Relaxed structures: Zn0.3125Cd0.6875Se/MgSe0.5625Te0.4375 on Zn0.375Cd0.625Se(001)

Each layer is strained to the substrate's lattice, and an alloy is one quasirandom cell.

Bulk MgSe0.5625Te0.4375, strained in its (001) plane (16 Mg, 9 Se and 7 Te atoms), relaxed in r2SCAN+rVV10:
32
Lattice="8.4004 0 0 0 8.4004 0 0 0 12.8577" pbc="T T T"
Mg 0.14 0.108 0.796
Mg 4.088 0.024 0.926
Mg 0.004 4.062 0.926
Mg 4.199 4.175 1.042
Se 2.068 0.043 2.483
Te 6.353 0.038 2.47
Se 6.338 4.147 2.496
Se 2.062 4.161 2.477
Mg 1.987 6.301 3.901
Mg 2.1 2.106 4.02
Mg 6.413 6.193 4.046
Mg 6.301 2.19 4.181
Se 0.06 2.13 5.586
Se 4.141 2.106 5.593
Se 0.056 6.312 5.582
Te 4.147 6.294 5.602
Mg 0.109 0.026 7.071
Mg 0.123 4.225 7.071
Mg 4.068 0.126 7.225
Mg 4.064 4.076 7.223
Se 2.041 0.036 8.781
Te 6.338 0.04 8.762
Se 2.045 4.158 8.775
Te 6.342 4.16 8.753
Mg 2.098 6.287 10.221
Mg 1.968 2.104 10.342
Mg 6.3 6.298 10.451
Mg 6.438 2.101 10.57
Se 0.076 2.123 12.093
Te 4.139 2.134 12.058
Te 0.07 6.253 12.098
Te 4.131 6.269 12.099

A superlattice of the two layers (15 Cd, 24 Mg, 39 Se, 9 Te and 9 Zn atoms), relaxed in r2SCAN:
96
Lattice="8.4004 0 0 0 8.4004 0 0 0 37.27" pbc="T T T"
Zn 8.361 0.041 0.592
Zn 4.221 0.104 0.638
Zn 8.387 4.174 0.632
Cd 4.215 4.12 0.673
Se 2.08 0.033 1.915
Se 6.303 0.121 2.039
Se 6.421 4.095 2.144
Se 1.974 4.197 2.054
Cd 2.068 2.071 3.601
Zn 6.332 2.081 3.577
Cd 6.312 6.335 3.589
Cd 2.079 6.356 3.555
Se 4.309 2.102 5.027
Se 8.285 2.086 5.086
Se 0.017 6.304 5.2
Se 4.175 6.304 5.166
Cd 0.012 0.035 6.742
Cd 4.178 0.05 6.718
Cd 0.014 4.155 6.747
Cd 4.18 4.154 6.725
Se 6.296 0.001 8.29
Se 6.292 4.202 8.32
Se 2.091 0.112 8.378
Se 2.101 4.078 8.408
Zn 2.076 2.075 9.879
Cd 6.328 2.084 9.896
Cd 2.072 6.311 9.889
Cd 6.332 6.32 9.895
Se 4.092 1.99 11.317
Se 0.108 2.096 11.414
Se 4.211 6.42 11.454
Se 8.391 6.301 11.555
Zn 0.007 0.044 12.847
Zn 4.197 0.051 12.84
Zn 0.002 4.152 12.835
Cd 4.228 4.16 12.824
Se 2.105 0.008 14.179
Se 6.301 0.13 14.219
Se 2.003 4.2 14.237
Se 6.42 4.078 14.313
Cd 6.327 6.332 15.741
Cd 2.111 2.097 15.804
Zn 6.33 2.078 15.774
Cd 2.085 6.311 15.795
Se 4.332 2.122 17.264
Se 8.302 2.099 17.276
Se 4.216 6.274 17.363
Se 8.395 6.282 17.407
Mg 0.069 0.035 18.773
Mg 4.144 0.022 18.754
Mg 8.369 4.147 18.848
Mg 4.246 4.175 18.861
Se 2.106 0.043 20.323
Se 2.097 4.156 20.31
Te 6.307 0.026 20.442
Se 6.319 4.161 20.419
Mg 2.014 6.295 21.76
Mg 2.105 2.105 21.888
Mg 6.405 6.179 21.994
Mg 6.302 2.208 22.103
Se 0.077 2.117 23.491
Se 4.131 2.113 23.499
Se 0.087 6.285 23.482
Te 4.13 6.284 23.527
Mg 0.118 0.001 24.984
Mg 0.137 4.202 25.006
Mg 4.083 0.127 25.128
Mg 4.073 4.069 25.148
Se 2.055 0.042 26.703
Te 6.344 0.043 26.693
Se 2.058 4.157 26.709
Te 6.345 4.154 26.69
Mg 2.1 6.292 28.149
Mg 1.984 2.111 28.283
Mg 6.29 6.298 28.39
Mg 6.417 2.1 28.527
Se 0.078 2.137 30.03
Te 4.127 2.131 30.049
Te 0.071 6.256 30.026
Te 4.121 6.266 30.048
Mg 0.152 0.112 31.582
Mg 0.024 4.078 31.734
Mg 4.059 8.398 31.767
Mg 4.171 4.198 31.884
Te 6.371 0.031 33.245
Se 2.032 0.031 33.332
Se 6.347 4.154 33.295
Se 2.042 4.169 33.36
Mg 6.47 6.201 34.835
Mg 1.922 6.312 34.807
Mg 2.057 2.087 34.9
Mg 6.321 2.179 34.955
Se 4.181 2.015 36.355
Te 4.202 6.393 36.355
Se 8.398 2.124 36.476
Se 8.389 6.288 36.529
